Relaxed structures from a DFT study of Re on Se's site in free-standing monolayer 2H-WSe2

They can include metastable forms and reference structures, such as a clean host or a free molecule. Learned potentials proposed many of the starting structures, and made any amorphous part.

A slab (ReSe71W36, charge +2, net moment 1 μB), relaxed in HSE06:
108
Lattice="19.7233 0 0 -9.8616 17.0809 0 0 0 19" pbc="T T F"
Se -0.001 1.898 7.796
Se 3.329 1.867 7.816
Se 16.396 1.869 7.817
Se -1.639 4.793 7.818
Se 1.637 4.797 7.815
Se -8.172 16.111 7.818
Se 8.171 16.111 7.816
Se 6.59 1.897 7.863
Se 9.862 1.896 7.866
Se 13.135 1.897 7.863
Se 4.937 4.748 7.855
Se 8.223 4.745 7.861
Se 11.502 4.745 7.861
Se 14.787 4.748 7.857
Se -3.294 7.604 7.864
Se -0.001 7.628 7.863
Se 3.294 7.605 7.862
Se 6.578 7.595 7.86
Se 9.862 7.591 7.86
Se 13.147 7.594 7.862
Se -4.929 10.439 7.867
Se -1.644 10.446 7.873
Se 1.645 10.446 7.872
Se 4.93 10.439 7.866
Se 8.217 10.434 7.861
Se 11.507 10.434 7.862
Se -6.567 13.272 7.864
Se -3.281 13.28 7.873
Se 0 13.285 7.875
Se 3.281 13.281 7.872
Se 6.567 13.272 7.862
Se 9.862 13.278 7.856
Se -4.898 16.112 7.863
Se -1.636 16.128 7.872
Se 1.636 16.129 7.872
Se 4.899 16.114 7.863
W 6.581 0.001 9.532
W 9.862 0.003 9.537
W 13.142 0.001 9.532
W 4.935 2.846 9.515
W 8.223 2.849 9.529
W 11.501 2.849 9.529
W 14.789 2.846 9.517
W 1.705 2.883 9.465
W 18.021 2.88 9.471
W -3.288 5.697 9.517
W -0.001 5.718 9.507
W 3.289 5.698 9.514
W 6.576 5.695 9.522
W 9.862 5.696 9.526
W 13.147 5.694 9.523
W -1.648 8.545 9.533
W 1.648 8.545 9.532
W 4.936 8.543 9.528
W 8.221 8.539 9.525
W 11.503 8.539 9.526
W 14.788 8.542 9.53
W -3.29 11.385 9.537
W 0 11.388 9.539
W 3.291 11.386 9.536
W 6.575 11.382 9.528
W 9.862 11.385 9.522
W 13.149 11.382 9.53
W -8.215 14.231 9.516
W -4.929 14.227 9.533
W -1.642 14.233 9.539
W 1.643 14.233 9.539
W 4.929 14.227 9.532
W 8.216 14.23 9.515
W 9.86 17.012 9.469
W -6.552 17.067 9.507
W 6.554 17.069 9.507
Re 0.009 1.898 10.924
Se 3.288 1.884 11.177
Se 6.575 1.904 11.19
Se 9.862 1.903 11.197
Se 13.148 1.904 11.191
Se 16.436 1.884 11.179
Se 4.934 4.747 11.18
Se 8.219 4.749 11.189
Se 11.504 4.749 11.19
Se 14.789 4.746 11.182
Se -1.632 4.751 11.18
Se 1.633 4.753 11.177
Se -3.293 7.589 11.191
Se 0 7.602 11.191
Se 3.294 7.589 11.189
Se 6.579 7.59 11.189
Se 9.862 7.591 11.191
Se 13.145 7.59 11.191
Se -4.935 10.435 11.198
Se -1.646 10.439 11.201
Se 1.647 10.439 11.2
Se 4.936 10.435 11.196
Se 8.221 10.435 11.19
Se 11.502 10.435 11.19
Se -6.58 13.281 11.191
Se -3.287 13.282 11.201
Se 0.001 13.285 11.204
Se 3.288 13.282 11.2
Se 6.58 13.281 11.19
Se 9.862 13.281 11.181
Se -8.205 16.138 11.179
Se -4.921 16.127 11.191
Se -1.641 16.134 11.201
Se 1.642 16.134 11.201
Se 4.922 16.126 11.19
Se 8.206 16.137 11.178

A slab (ReSe71W36, charge +1, net moment 2 μB), relaxed in HSE06:
108
Lattice="19.7233 0 0 -9.8616 17.0809 0 0 0 19" pbc="T T F"
Se 0 1.879 7.76
Se 3.339 1.86 7.804
Se 16.385 1.86 7.804
Se 6.59 1.894 7.882
Se 9.862 1.895 7.891
Se 13.134 1.894 7.882
Se 8.222 4.749 7.895
Se 11.502 4.749 7.895
Se -1.637 4.788 7.854
Se 1.637 4.788 7.854
Se 4.935 4.751 7.881
Se 14.789 4.751 7.882
Se -3.295 7.598 7.906
Se 0 7.626 7.901
Se 3.295 7.599 7.905
Se 6.578 7.599 7.906
Se 9.862 7.598 7.908
Se 13.146 7.599 7.907
Se -4.937 10.44 7.914
Se -1.647 10.44 7.913
Se 1.648 10.44 7.913
Se 4.937 10.44 7.914
Se 8.221 10.442 7.915
Se 11.503 10.442 7.915
Se -6.582 13.282 7.907
Se -3.286 13.274 7.905
Se 0 13.276 7.907
Se 3.287 13.274 7.905
Se 6.582 13.282 7.907
Se 9.862 13.285 7.909
Se -8.225 16.124 7.869
Se -4.914 16.108 7.879
Se -1.638 16.121 7.893
Se 1.638 16.121 7.893
Se 4.914 16.108 7.879
Se 8.225 16.124 7.869
W 1.671 2.815 9.438
W 18.053 2.815 9.439
W 0 0.063 9.515
W 4.928 2.841 9.526
W 14.795 2.841 9.526
W 0 5.712 9.538
W 3.284 5.68 9.546
W 16.439 5.68 9.547
W -6.571 17.074 9.515
W -3.285 17.076 9.546
W 3.285 17.076 9.546
W 6.571 17.074 9.515
W 8.22 2.846 9.553
W 11.504 2.846 9.553
W 6.573 5.691 9.557
W 9.862 5.695 9.562
W 13.15 5.691 9.557
W -1.647 8.538 9.572
W 1.648 8.538 9.572
W 4.934 8.539 9.573
W 8.219 8.541 9.574
W 11.504 8.541 9.574
W 14.79 8.539 9.573
W -6.578 11.391 9.577
W -3.29 11.384 9.576
W 0 11.383 9.575
W 3.291 11.384 9.576
W 6.578 11.391 9.577
W 9.862 11.393 9.578
W -8.224 14.25 9.562
W -4.932 14.23 9.561
W -1.644 14.23 9.565
W 1.644 14.23 9.565
W 4.932 14.23 9.561
W 8.224 14.25 9.562
W 0 17.078 9.556
Se 3.265 1.876 11.168
Se 6.564 1.896 11.203
Se 9.862 1.896 11.216
Se 13.159 1.896 11.203
Se 16.459 1.876 11.168
Re 0 2.165 11.163
Se -1.614 4.697 11.192
Se 1.614 4.697 11.192
Se 4.929 4.726 11.205
Se 8.216 4.739 11.219
Se 11.507 4.739 11.22
Se 14.794 4.726 11.206
Se -3.289 7.571 11.226
Se 0 7.59 11.226
Se 3.289 7.57 11.226
Se 6.576 7.582 11.231
Se 9.862 7.587 11.234
Se 13.148 7.582 11.231
Se -4.935 10.438 11.239
Se -1.646 10.435 11.238
Se 1.647 10.435 11.238
Se 4.935 10.437 11.238
Se 8.22 10.44 11.24
Se 11.504 10.44 11.24
Se -6.582 13.302 11.23
Se -3.29 13.288 11.23
Se 0 13.286 11.231
Se 3.29 13.288 11.23
Se 6.582 13.302 11.23
Se 9.862 13.304 11.231
Se -4.937 16.138 11.203
Se -1.646 16.135 11.218
Se 1.646 16.135 11.218
Se 4.937 16.138 11.203
Se -8.234 16.195 11.196
Se 8.234 16.195 11.196

A slab (ReSe71W36, net moment 3 μB), relaxed in HSE06:
108
Lattice="19.7233 0 0 -9.8616 17.0809 0 0 0 19" pbc="T T F"
Se 0 1.898 7.748
Se 3.31 1.889 7.8
Se 16.414 1.889 7.801
Se -1.648 4.768 7.8
Se 1.646 4.77 7.8
Se 0 7.61 7.847
Se -8.199 16.117 7.8
Se -4.915 16.123 7.846
Se 4.916 16.123 7.847
Se 8.199 16.116 7.801
Se 6.579 1.9 7.859
Se 9.861 1.9 7.871
Se 13.144 1.9 7.859
Se 4.933 4.746 7.855
Se 8.219 4.745 7.871
Se 11.504 4.745 7.871
Se 14.79 4.746 7.855
Se -3.291 7.594 7.859
Se 3.292 7.595 7.859
Se 6.576 7.592 7.871
Se 9.862 7.591 7.875
Se 13.148 7.592 7.871
Se -4.932 10.437 7.871
Se -1.645 10.443 7.864
Se 1.646 10.443 7.864
Se 4.933 10.437 7.87
Se 8.218 10.436 7.87
Se 11.506 10.436 7.871
Se -6.574 13.279 7.859
Se -3.284 13.281 7.864
Se 0 13.285 7.868
Se 3.285 13.281 7.864
Se 6.575 13.279 7.859
Se 9.862 13.282 7.855
Se -1.639 16.131 7.864
Se 1.639 16.131 7.864
W 0.001 0.018 9.427
W -1.628 2.838 9.428
W 1.628 2.839 9.427
W 3.284 0.003 9.479
W 6.574 0.001 9.518
W 9.861 0 9.529
W 13.149 0.001 9.518
W 16.44 0.002 9.48
W 4.917 2.843 9.505
W 8.214 2.846 9.53
W 11.509 2.846 9.53
W 14.806 2.843 9.505
W -3.277 5.684 9.505
W -0.001 5.69 9.48
W 3.276 5.684 9.505
W 6.571 5.692 9.528
W 9.862 5.692 9.535
W 13.152 5.691 9.528
W -4.928 8.537 9.53
W -1.644 8.539 9.519
W 1.644 8.54 9.519
W 4.929 8.538 9.53
W 8.218 8.541 9.535
W 11.506 8.541 9.535
W -6.575 11.39 9.53
W -3.287 11.387 9.529
W 0.001 11.386 9.528
W 3.288 11.387 9.529
W 6.576 11.39 9.53
W 9.862 11.391 9.527
W -8.221 14.247 9.505
W -4.931 14.233 9.518
W -1.644 14.234 9.528
W 1.645 14.234 9.528
W 4.933 14.233 9.518
W 8.222 14.247 9.505
Se 3.225 1.889 11.143
Se 16.498 1.889 11.143
Se -1.605 4.695 11.143
Se 1.604 4.696 11.142
Se -8.241 16.19 11.143
Se 8.242 16.189 11.142
Se 6.554 1.898 11.179
Se 9.861 1.898 11.191
Se 13.169 1.898 11.179
Se 4.914 4.735 11.173
Se 8.212 4.743 11.192
Se 11.511 4.742 11.192
Se 14.809 4.735 11.174
Se -3.277 7.573 11.18
Se 0 7.574 11.166
Se 3.278 7.574 11.179
Se 6.57 7.588 11.192
Se 9.862 7.591 11.196
Se 13.154 7.587 11.192
Se -4.93 10.438 11.191
Se -1.643 10.432 11.187
Se 1.644 10.433 11.188
Se 4.931 10.438 11.191
Se 8.219 10.444 11.193
Se 11.505 10.444 11.192
Se -6.585 13.302 11.179
Se -3.292 13.288 11.187
Se 0 13.285 11.189
Se 3.293 13.288 11.187
Se 6.586 13.302 11.18
Se 9.862 13.304 11.173
Se -4.946 16.141 11.165
Se -1.649 16.134 11.187
Se 1.648 16.134 11.187
Se 4.946 16.14 11.165
Re 0.002 1.897 11.252

A slab (ReSe71W36, net moment 1 μB), relaxed in HSE06:
108
Lattice="19.7233 0 0 -9.8616 17.0809 0 0 0 19" pbc="T T F"
Se 3.457 1.827 7.706
Se 16.268 1.827 7.706
Se 6.644 1.876 7.848
Se 13.08 1.877 7.848
Se 9.862 1.879 7.86
Se 0.001 1.982 7.856
Se -1.649 4.788 7.894
Se 1.648 4.787 7.896
Se 4.96 4.769 7.872
Se 8.233 4.765 7.877
Se 11.49 4.765 7.877
Se 14.763 4.769 7.872
Se -3.299 7.586 7.942
Se 3.299 7.585 7.942
Se 6.584 7.627 7.916
Se 9.862 7.633 7.912
Se 13.139 7.627 7.916
Se -4.942 10.448 7.941
Se 4.942 10.447 7.941
Se 8.226 10.481 7.94
Se 11.497 10.481 7.939
Se 0 13.237 7.919
Se -6.593 13.309 7.932
Se -3.282 13.251 7.92
Se 3.283 13.25 7.92
Se 6.593 13.309 7.932
Se -4.897 16.088 7.877
Se -1.627 16.088 7.879
Se 1.628 16.088 7.879
Se 4.898 16.089 7.877
Se -8.248 16.197 7.924
Se 8.248 16.196 7.923
Se 0 7.562 7.96
Se -1.645 10.4 7.951
Se 1.645 10.4 7.951
Se 9.862 13.342 7.951
W 1.918 2.79 9.412
W 17.808 2.793 9.412
W 3.348 0.034 9.512
W 16.377 0.033 9.512
W 5.001 2.833 9.492
W 8.245 2.846 9.525
W 11.479 2.846 9.525
W 14.723 2.833 9.492
W 6.596 5.703 9.548
W 9.862 5.712 9.549
W 13.127 5.704 9.548
W -3.256 17.065 9.528
W 0 17.064 9.537
W 3.257 17.066 9.527
W -0.001 0.164 9.585
W -0.002 5.681 9.632
W 3.321 5.657 9.566
W 16.402 5.658 9.566
W -1.643 8.504 9.618
W 1.643 8.503 9.618
W 4.943 8.544 9.596
W 14.78 8.545 9.596
W 8.224 8.567 9.585
W 11.499 8.567 9.585
W -6.58 11.415 9.602
W -3.288 11.371 9.601
W 0 11.357 9.604
W 3.288 11.371 9.601
W 6.581 11.415 9.602
W 9.862 11.433 9.606
W -4.919 14.226 9.573
W -1.636 14.211 9.57
W 1.637 14.211 9.57
W 4.919 14.226 9.573
W -8.214 14.304 9.594
W 8.214 14.304 9.593
Re 0.002 2.636 10.836
Se 3.401 1.88 11.19
Se 6.615 1.889 11.181
Se 9.862 1.888 11.195
Se 13.109 1.89 11.18
Se 16.324 1.881 11.189
Se 4.984 4.706 11.196
Se 8.233 4.739 11.202
Se 11.49 4.739 11.202
Se 14.739 4.706 11.196
Se 6.593 7.586 11.238
Se 9.862 7.597 11.235
Se 13.131 7.586 11.238
Se -3.28 13.284 11.244
Se 0 13.274 11.244
Se 3.281 13.284 11.244
Se -4.905 16.143 11.198
Se -1.634 16.126 11.209
Se 1.635 16.127 11.209
Se 4.906 16.144 11.198
Se -8.211 16.28 11.215
Se 8.211 16.279 11.216
Se -1.673 4.662 11.265
Se 1.671 4.662 11.264
Se -3.313 7.548 11.251
Se 3.313 7.547 11.252
Se 0 7.569 11.294
Se -4.942 10.443 11.261
Se -1.649 10.416 11.267
Se 1.65 10.416 11.267
Se 4.942 10.443 11.261
Se 8.224 10.464 11.26
Se 11.5 10.465 11.26
Se -6.577 13.332 11.253
Se 6.577 13.332 11.252
Se 9.862 13.36 11.256

A slab (ReSe71W36, charge -1, net moment 2 μB), relaxed in r2SCAN+rVV10:
108
Lattice="19.7951 0 0 -9.8975 17.143 0 0 0 19" pbc="T T F"
Se -1.669 4.949 7.704
Se -8.093 16.079 7.703
Se -3.314 7.692 7.849
Se -6.541 13.283 7.849
Se -0.079 1.859 7.877
Se 3.231 1.897 7.924
Se 6.571 1.906 7.93
Se 9.884 1.908 7.942
Se 13.192 1.912 7.937
Se 16.462 1.891 7.893
Se 1.61 4.706 7.923
Se 8.211 4.748 7.941
Se 11.516 4.752 7.919
Se 14.82 4.768 7.884
Se 3.287 7.594 7.93
Se 6.568 7.593 7.941
Se 9.866 7.6 7.916
Se 13.175 7.62 7.881
Se 0.02 7.668 7.882
Se -4.932 10.485 7.866
Se -1.622 10.51 7.881
Se 1.673 10.495 7.919
Se 4.945 10.463 7.942
Se 8.225 10.454 7.919
Se 11.538 10.457 7.881
Se -3.255 13.339 7.881
Se 3.323 13.345 7.948
Se 6.603 13.326 7.937
Se 9.89 13.308 7.884
Se 0.035 13.353 7.92
Se -4.894 16.182 7.882
Se -1.621 16.2 7.919
Se 1.672 16.205 7.948
Se 4.953 16.193 7.943
Se 8.22 16.169 7.894
Se 4.903 4.735 7.951
W -1.745 3.133 9.42
W -9.702 16.921 9.421
W -0.058 5.747 9.518
W -3.303 5.793 9.498
W -4.958 8.594 9.533
W -1.654 8.606 9.534
W -6.583 11.408 9.533
W -3.284 11.437 9.544
W -8.181 14.243 9.498
W -4.92 14.263 9.534
W -6.598 17.074 9.518
W 9.905 0.003 9.603
W 13.217 0.011 9.616
W 1.514 2.779 9.597
W 4.897 2.818 9.595
W 8.22 2.847 9.605
W 11.54 2.862 9.599
W 14.858 2.877 9.568
W 3.24 5.688 9.595
W 6.561 5.692 9.609
W 9.874 5.706 9.59
W 13.18 5.727 9.554
W 1.652 8.587 9.578
W 4.927 8.552 9.605
W 8.229 8.555 9.59
W 11.535 8.564 9.556
W 0.014 11.443 9.574
W 3.306 11.433 9.603
W 6.6 11.42 9.599
W 9.901 11.408 9.554
W -1.629 14.289 9.574
W 1.668 14.296 9.605
W 4.97 14.297 9.616
W 8.272 14.286 9.568
W -3.284 17.137 9.578
W 6.577 17.132 9.616
Re -0.603 1.554 10.84
Se 3.179 1.831 11.225
Se 1.526 4.694 11.226
Se 11.547 4.777 11.245
Se 14.861 4.813 11.194
Se -1.687 4.871 11.204
Se -0.021 7.634 11.205
Se 9.895 7.617 11.242
Se 13.197 7.632 11.211
Se -3.31 7.66 11.194
Se -4.94 10.481 11.205
Se -1.649 10.486 11.219
Se 8.261 10.469 11.245
Se 11.559 10.47 11.211
Se -6.568 13.302 11.194
Se -3.289 13.327 11.219
Se 9.95 13.321 11.194
Se -8.17 16.102 11.205
Se -4.945 16.164 11.205
Se 6.558 1.884 11.26
Se 9.888 1.909 11.265
Se 13.219 1.937 11.259
Se 16.565 1.961 11.253
Se 4.886 4.725 11.26
Se 8.224 4.753 11.265
Se 3.261 7.594 11.26
Se 6.579 7.603 11.266
Se 1.645 10.481 11.253
Se 4.949 10.466 11.265
Se 0.007 13.337 11.251
Se 3.315 13.336 11.271
Se 6.639 13.337 11.259
Se -1.647 16.183 11.253
Se 1.66 16.202 11.271
Se 4.953 16.193 11.297
Se 8.331 16.224 11.252

A slab (ReSe71W36, charge -1), relaxed in r2SCAN+rVV10:
108
Lattice="19.7951 0 0 -9.8975 17.143 0 0 0 19" pbc="T T F"
Se -1.672 4.95 7.678
Se -8.095 16.076 7.677
Se -0.057 1.872 7.78
Se -3.315 7.688 7.838
Se -6.546 13.285 7.837
Se 3.228 1.901 7.906
Se 6.569 1.907 7.925
Se 9.887 1.907 7.938
Se 13.203 1.915 7.943
Se 16.46 1.88 7.889
Se 1.61 4.701 7.906
Se 4.9 4.733 7.942
Se 8.208 4.746 7.936
Se 11.513 4.751 7.912
Se 14.81 4.77 7.862
Se 3.287 7.592 7.925
Se 6.565 7.591 7.936
Se 9.862 7.598 7.908
Se 13.173 7.62 7.871
Se 0.022 7.668 7.867
Se -4.932 10.485 7.855
Se -1.619 10.512 7.873
Se 1.678 10.499 7.917
Se 4.946 10.465 7.938
Se 8.221 10.451 7.912
Se 11.537 10.454 7.871
Se -3.252 13.341 7.873
Se 6.611 13.333 7.942
Se 9.887 13.297 7.861
Se 0.043 13.358 7.918
Se -4.894 16.184 7.867
Se -1.616 16.203 7.916
Se 8.209 16.171 7.888
Se 3.334 13.354 7.951
Se 1.685 16.21 7.951
Se 4.984 16.21 7.97
W -1.727 3.106 9.388
W -9.719 16.951 9.387
W -0.058 5.741 9.496
W 13.18 5.726 9.545
W -3.325 5.779 9.48
W -4.959 8.594 9.521
W -1.651 8.603 9.521
W 11.532 8.562 9.547
W -6.583 11.408 9.521
W -3.284 11.437 9.534
W 9.899 11.408 9.544
W -8.205 14.23 9.479
W -4.922 14.268 9.521
W -6.603 17.078 9.495
W 9.911 0.007 9.602
W 13.228 0.017 9.623
W 1.483 2.76 9.568
W 4.888 2.818 9.585
W 8.221 2.846 9.6
W 11.54 2.865 9.595
W 14.874 2.902 9.562
W 3.235 5.681 9.585
W 6.557 5.69 9.603
W 9.872 5.706 9.584
W 1.65 8.585 9.57
W 4.926 8.553 9.6
W 8.228 8.553 9.584
W 0.016 11.445 9.569
W 3.312 11.437 9.602
W 6.602 11.418 9.595
W -1.627 14.291 9.569
W 1.675 14.3 9.607
W 4.98 14.304 9.623
W 8.302 14.287 9.561
W -3.287 17.136 9.57
W 16.519 0.013 9.658
Re -0.694 1.502 10.768
Se 3.159 1.828 11.205
Se 1.513 4.679 11.205
Se -1.69 4.848 11.169
Se 11.546 4.78 11.239
Se 14.858 4.822 11.195
Se -0.024 7.623 11.191
Se 9.893 7.616 11.236
Se 13.197 7.633 11.201
Se -3.309 7.651 11.177
Se -4.941 10.481 11.194
Se -1.65 10.483 11.209
Se 1.646 10.479 11.246
Se 8.263 10.466 11.239
Se 11.56 10.469 11.2
Se -6.575 13.308 11.176
Se -3.293 13.329 11.209
Se 0.008 13.338 11.248
Se 9.956 13.313 11.194
Se -8.193 16.111 11.169
Se -4.957 16.167 11.191
Se -1.648 16.185 11.246
Se 6.551 1.883 11.251
Se 9.889 1.912 11.264
Se 13.231 1.952 11.253
Se 16.544 1.959 11.323
Se 4.879 4.721 11.252
Se 8.221 4.752 11.26
Se 3.257 7.588 11.251
Se 6.577 7.6 11.26
Se 4.951 10.465 11.263
Se 3.322 13.339 11.274
Se 6.657 13.339 11.253
Se 1.665 16.207 11.275
Se 4.967 16.201 11.303
Se 8.319 16.205 11.323

A slab (ReSe71W36, charge -1, net moment 4 μB), relaxed in r2SCAN+rVV10:
108
Lattice="19.7951 0 0 -9.8975 17.143 0 0 0 19" pbc="T T F"
Se 0.001 1.906 7.785
Se 3.336 1.889 7.805
Se 16.462 1.894 7.811
Se -1.653 4.79 7.818
Se 1.646 4.789 7.819
Se -8.215 16.173 7.809
Se 8.218 16.18 7.815
Se 6.612 1.901 7.87
Se 9.898 1.905 7.882
Se 13.186 1.905 7.872
Se 4.952 4.759 7.873
Se 8.248 4.763 7.886
Se 11.542 4.763 7.885
Se 14.839 4.764 7.872
Se -3.306 7.623 7.876
Se 0 7.64 7.861
Se 3.304 7.62 7.879
Se 6.6 7.622 7.886
Se 9.896 7.622 7.891
Se 13.193 7.624 7.885
Se -4.949 10.475 7.886
Se -1.651 10.48 7.883
Se 1.653 10.478 7.883
Se 4.95 10.475 7.889
Se 8.248 10.478 7.888
Se 11.545 10.479 7.888
Se -6.591 13.327 7.873
Se -3.292 13.328 7.878
Se 0.003 13.329 7.885
Se 3.297 13.328 7.88
Se 6.596 13.329 7.878
Se 9.899 13.337 7.873
Se -4.924 16.176 7.86
Se -1.641 16.185 7.878
Se 1.643 16.186 7.881
Se 4.928 16.179 7.861
W 1.675 2.85 9.447
W 18.127 2.857 9.447
W -9.889 17.129 9.447
W 3.306 0.004 9.498
W 6.606 -0.001 9.534
W 9.896 0.002 9.546
W 13.195 0 9.535
W 16.485 0.009 9.5
W 4.946 2.836 9.517
W 14.853 2.844 9.52
W 8.249 2.853 9.546
W 11.546 2.855 9.546
W -3.288 5.706 9.522
W -0.007 5.722 9.502
W 3.285 5.7 9.524
W 6.593 5.715 9.543
W 13.195 5.717 9.542
W -1.647 8.568 9.537
W 1.647 8.569 9.538
W 4.95 8.567 9.549
W 14.845 8.57 9.548
W -6.597 11.432 9.548
W -3.301 11.432 9.547
W 0.002 11.424 9.547
W 3.299 11.431 9.549
W 6.601 11.432 9.55
W 9.896 11.441 9.546
W -8.238 14.302 9.52
W -4.943 14.281 9.535
W -1.648 14.282 9.545
W 1.653 14.282 9.546
W 4.946 14.286 9.538
W 8.248 14.306 9.524
W 9.896 5.715 9.551
W 8.246 8.574 9.553
W 11.547 8.575 9.552
Re 0.011 1.894 11.185
Se 3.25 1.89 11.172
Se 6.586 1.901 11.199
Se 9.898 1.904 11.211
Se 13.21 1.904 11.2
Se 16.547 1.898 11.169
Se -1.618 4.715 11.164
Se 1.609 4.713 11.163
Se 4.933 4.742 11.186
Se 14.859 4.749 11.186
Se 8.241 4.76 11.209
Se 11.55 4.761 11.21
Se -3.292 7.602 11.199
Se 0 7.605 11.191
Se 3.29 7.599 11.199
Se 6.595 7.614 11.214
Se 9.897 7.62 11.215
Se 13.198 7.617 11.212
Se -4.948 10.476 11.211
Se -1.651 10.47 11.207
Se 1.651 10.469 11.209
Se 4.949 10.475 11.212
Se 8.251 10.485 11.213
Se 11.544 10.486 11.211
Se -3.3 13.336 11.209
Se 0.002 13.331 11.209
Se 3.304 13.336 11.211
Se -6.603 13.35 11.199
Se 6.608 13.353 11.2
Se 9.902 13.363 11.189
Se -8.259 16.249 11.17
Se -4.955 16.195 11.183
Se -1.651 16.19 11.206
Se 1.653 16.192 11.206
Se 4.958 16.197 11.188
Se 8.264 16.254 11.167

A slab (ReSe71W36, charge -1, net moment 2 μB), relaxed in HSE06:
108
Lattice="19.7233 0 0 -9.8616 17.0809 0 0 0 19" pbc="T T F"
Se -1.664 4.934 7.709
Se -8.063 16.019 7.71
Se -3.301 7.667 7.846
Se -6.516 13.235 7.847
Se -0.082 1.85 7.89
Se 3.219 1.892 7.922
Se 6.546 1.901 7.929
Se 9.848 1.902 7.94
Se 13.144 1.906 7.936
Se 16.402 1.886 7.897
Se 1.605 4.688 7.922
Se 4.885 4.718 7.95
Se 8.181 4.732 7.938
Se 11.474 4.735 7.916
Se 14.766 4.751 7.883
Se 0.021 7.642 7.879
Se 3.276 7.565 7.929
Se 6.545 7.566 7.938
Se 9.83 7.573 7.913
Se 13.128 7.593 7.878
Se -4.914 10.448 7.863
Se 4.928 10.425 7.94
Se 8.195 10.416 7.916
Se 11.496 10.419 7.878
Se -1.615 10.473 7.878
Se 1.668 10.457 7.917
Se -3.242 13.292 7.878
Se 0.036 13.306 7.917
Se 3.312 13.297 7.946
Se 6.58 13.277 7.936
Se 9.854 13.259 7.884
Se -4.876 16.124 7.88
Se -1.615 16.143 7.917
Se 1.667 16.147 7.946
Se 4.937 16.135 7.944
Se 8.191 16.109 7.898
W -1.736 3.124 9.424
W -9.667 16.861 9.424
W -0.055 5.73 9.514
W 13.132 5.707 9.548
W -3.295 5.776 9.494
W 11.494 8.534 9.549
W -4.94 8.565 9.526
W -1.648 8.578 9.528
W -6.558 11.367 9.527
W -3.271 11.396 9.537
W 9.865 11.366 9.549
W -8.15 14.186 9.495
W -4.9 14.212 9.529
W -6.57 17.014 9.515
W 9.87 0.004 9.597
W 13.168 0.012 9.612
W 1.515 2.772 9.59
W 4.878 2.809 9.592
W 8.191 2.838 9.599
W 11.498 2.853 9.593
W 14.802 2.87 9.565
W 3.228 5.666 9.591
W 6.538 5.673 9.603
W 9.839 5.685 9.584
W 4.91 8.521 9.599
W 8.2 8.524 9.584
W 1.647 8.557 9.572
W 0.015 11.403 9.568
W 3.295 11.392 9.597
W 6.576 11.378 9.594
W -1.623 14.238 9.568
W 1.663 14.245 9.599
W 4.951 14.244 9.612
W 8.243 14.23 9.566
W -3.271 17.075 9.572
W 6.553 17.069 9.615
Re -0.613 1.543 10.855
Se 3.169 1.824 11.218
Se 16.5 1.959 11.247
Se 1.52 4.679 11.217
Se 11.505 4.761 11.235
Se 14.806 4.8 11.186
Se -1.683 4.863 11.198
Se -3.299 7.636 11.185
Se -0.02 7.609 11.196
Se 9.859 7.59 11.232
Se 13.15 7.606 11.201
Se -4.921 10.443 11.195
Se -1.643 10.45 11.209
Se 1.64 10.444 11.243
Se 8.232 10.43 11.236
Se 11.518 10.431 11.202
Se -6.541 13.252 11.186
Se -3.276 13.279 11.21
Se 0.007 13.289 11.241
Se 9.916 13.27 11.187
Se -8.134 16.039 11.199
Se -4.925 16.105 11.197
Se -1.64 16.125 11.243
Se 8.303 16.158 11.247
Se 6.535 1.877 11.251
Se 9.852 1.903 11.256
Se 13.169 1.931 11.251
Se 4.87 4.709 11.252
Se 8.195 4.737 11.256
Se 3.25 7.567 11.25
Se 6.557 7.576 11.256
Se 4.931 10.427 11.256
Se 3.302 13.287 11.263
Se 6.614 13.286 11.251
Se 1.653 16.143 11.263
Se 4.934 16.134 11.291
